Relaxed structures: In0.5Ga0.5As/In0.3125Ga0.6875As on In0.25Al0.75As(001)

Each layer is strained to the substrate's lattice, and an alloy is one quasirandom cell.

Bulk In0.3125Ga0.6875As, strained in its (001) plane (16 As, 11 Ga and 5 In atoms), relaxed in r2SCAN+rVV10:
32
Lattice="8.1614 0 0 0 8.1614 0 0 0 11.6185" pbc="T T T"
In 0.008 4.117 0.725
Ga 4.079 4.122 0.726
In 0.01 8.121 0.726
In 4.074 8.129 0.726
As 6.03 4.19 2.198
As 2.132 4.081 2.266
As 6.124 8.057 2.291
As 2.042 0.005 2.359
Ga 2.06 2.06 3.721
In 6.108 2.064 3.705
Ga 2.058 6.105 3.707
Ga 6.105 6.101 3.703
As 4.095 6.118 5.109
As 8.148 6.102 5.087
As 3.995 2.042 5.216
As 0.09 2.051 5.192
Ga 4.081 4.113 6.535
Ga 8.16 4.109 6.533
Ga 4.08 8.127 6.536
Ga 8.16 8.126 6.535
As 6.118 4.08 7.937
As 2.041 4.18 7.88
As 2.052 8.059 7.903
As 6.103 0.001 7.96
In 2.06 2.054 9.37
Ga 6.098 2.058 9.369
Ga 2.057 6.103 9.353
Ga 6.102 6.105 9.356
As 0.012 6.119 10.689
As 8.063 2.037 10.804
As 4.065 6.034 10.781
As 4.173 2.136 10.898

A superlattice of the two layers (48 As, 27 Ga and 21 In atoms), relaxed in r2SCAN:
96
Lattice="8.1614 0 0 0 8.1614 0 0 0 35.3172" pbc="T T T"
Ga 0.007 4.116 0.713
Ga 4.073 4.109 0.732
In 0.002 8.127 0.727
Ga 4.074 8.123 0.739
As 2.037 4.11 2.085
As 6.122 4.158 2.111
As 2.145 8.145 2.196
As 6.014 8.072 2.224
Ga 6.081 6.077 3.647
In 2.084 2.085 3.708
In 6.085 2.072 3.694
In 2.074 6.087 3.753
As 8.027 6.117 5.115
As 0 2.033 5.236
As 4.213 6.013 5.237
As 4.089 2.148 5.358
Ga 4.128 4.119 6.78
In 8.118 4.115 6.769
In 4.123 8.125 6.775
In 8.109 8.117 6.773
As 2.142 4.189 8.2
As 6.02 4.083 8.325
As 2.035 8.051 8.313
As 6.116 0.006 8.438
In 2.069 2.073 9.737
Ga 2.076 6.084 9.733
Ga 6.09 6.093 9.744
Ga 6.082 2.077 9.757
As -0.001 6.024 11.069
As 8.051 2.142 11.176
As 4.086 6.119 11.172
As 4.183 2.036 11.277
Ga 4.116 4.111 12.596
Ga 8.113 4.119 12.59
Ga 4.124 8.125 12.612
In 8.116 8.13 12.619
As 2.035 4.073 13.888
As 2.15 0.017 14.015
As 6.111 4.187 14.042
As 6.005 8.052 14.166
In 2.076 6.081 15.522
In 2.088 2.092 15.569
In 6.076 2.08 15.592
Ga 6.069 6.076 15.608
As 8.089 6.114 16.975
As 0.011 2.038 17.104
As 4.131 6.003 17.12
As 4.072 2.164 17.249
In 0.018 4.12 18.635
In 0.018 8.114 18.629
In 4.063 8.126 18.639
Ga 4.072 4.126 18.696
As 6.046 4.177 20.121
As 2.119 4.103 20.204
As 6.125 8.068 20.189
As 2.038 8.149 20.275
Ga 2.055 2.057 21.622
In 6.113 2.058 21.622
Ga 2.054 6.111 21.641
Ga 6.111 6.108 21.601
As 4.104 6.12 23.014
As 8.142 6.108 22.998
As 0.093 2.049 23.097
As 3.992 2.041 23.114
Ga 4.083 4.111 24.431
Ga 8.16 4.109 24.431
Ga 4.083 8.13 24.432
Ga 8.16 8.13 24.433
As 6.108 0.004 25.849
As 6.12 4.077 25.83
As 2.041 4.179 25.771
As 2.052 8.061 25.789
Ga 2.055 6.107 27.232
Ga 6.108 6.108 27.236
In 2.057 2.05 27.257
Ga 6.103 2.054 27.255
As 4.066 6.046 28.646
As 0.016 6.121 28.573
As 8.063 2.034 28.694
As 4.177 2.126 28.768
In 0.013 4.118 30.224
Ga 4.083 4.125 30.179
In 0.013 8.117 30.234
In 4.078 8.127 30.226
As 2.162 4.075 31.724
As 6.011 4.2 31.66
As 6.123 8.042 31.798
As 2.05 0.014 31.86
Ga 2.091 2.082 33.212
In 6.091 2.081 33.159
Ga 2.08 6.087 33.162
Ga 6.083 6.078 33.203
As 0.009 6.016 34.503
As 0.083 2.146 34.608
As 4.071 6.114 34.621
As 4.019 2.038 34.725
